Relaxed structures: F-43m CuBr(110) on F-43m GaP(110)

1 cell of CuBr(110) on 1 of GaP(110), with [1-10] along [1-10]; the film is strained by −3.4% and −3.4% in the plane and +3.9% along its normal. The learned potential PET-MAD placed the film on the substrate, for up to three pairs of terminations. DFT then relaxed up to 6 Å on each side of the interface, with the rest of the substrate held and the rest of the film rigid, and the same atoms of each slab alone.

The interface (12 Br, 12 Cu, 10 Ga and 10 P atoms), relaxed in r2SCAN+rVV10:
44
Lattice="3.8427 0 0 0 5.4344 0 0 0 56" pbc="T T F"
P 3.837 1.202 6.818
Ga 1.916 2.338 7.418
Ga 3.842 0.001 8.868
P 1.919 4.078 8.954
P 3.842 1.336 10.845
Ga 1.922 2.704 10.882
Ga 0 0 12.781
P 1.921 4.076 12.781
P 0 1.359 14.702
Ga 1.921 2.717 14.702
Ga 0 0 16.624
P 1.921 4.076 16.624
P 0 1.359 18.545
Ga 1.921 2.717 18.545
P 1.922 4.07 20.469
Ga 0.001 5.429 20.461
P 0.001 1.37 22.384
Ga 1.922 2.726 22.409
Ga 0.001 5.252 24.122
P 1.922 3.99 24.382
Cu 1.916 2.726 26.137
Br 3.841 1.124 26.389
Cu 0.004 5.16 28.344
Br 1.924 3.686 28.419
Br 3.842 0.939 30.455
Cu 1.921 2.413 30.462
Br 1.918 3.663 32.522
Cu 3.84 5.128 32.522
Br 3.839 0.946 34.588
Cu 1.919 2.41 34.588
Br 1.918 3.663 36.655
Cu 3.84 5.128 36.654
Br 3.839 0.946 38.721
Cu 1.919 2.41 38.721
Br 1.918 3.663 40.787
Cu 3.84 5.128 40.787
Br 3.839 0.946 42.854
Cu 1.919 2.41 42.853
Br 1.92 3.867 44.749
Cu 0.001 5.237 45.225
Br 3.836 1.454 46.896
Cu 1.913 3.116 47.037
Cu 0 4.69 47.869
Br 1.92 4.066 49.194

The strained slab of F-43m CuBr(110) alone (12 Br and 12 Cu atoms), relaxed in r2SCAN+rVV10:
24
Lattice="3.8427 0 0 0 5.4344 0 0 0 38.4" pbc="T T F"
Br 3.827 1.335 7.688
Cu 1.902 1.988 8.998
Cu 3.816 0.42 9.858
Br 1.9 4.173 9.992
Cu 1.908 2.508 11.645
Br 3.828 1.146 12.146
Br 1.915 3.658 14.04
Cu 3.837 5.123 14.039
Br 3.836 0.941 16.106
Cu 1.916 2.405 16.106
Br 1.915 3.658 18.172
Cu 3.837 5.123 18.172
Br 3.836 0.941 20.239
Cu 1.916 2.405 20.238
Br 1.915 3.658 22.305
Cu 3.837 5.123 22.305
Br 3.836 0.941 24.371
Cu 1.916 2.405 24.371
Br 1.917 3.862 26.267
Cu 3.841 5.232 26.743
Br 3.833 1.449 28.413
Cu 1.91 3.111 28.554
Cu 3.839 4.685 29.387
Br 1.917 4.061 30.712
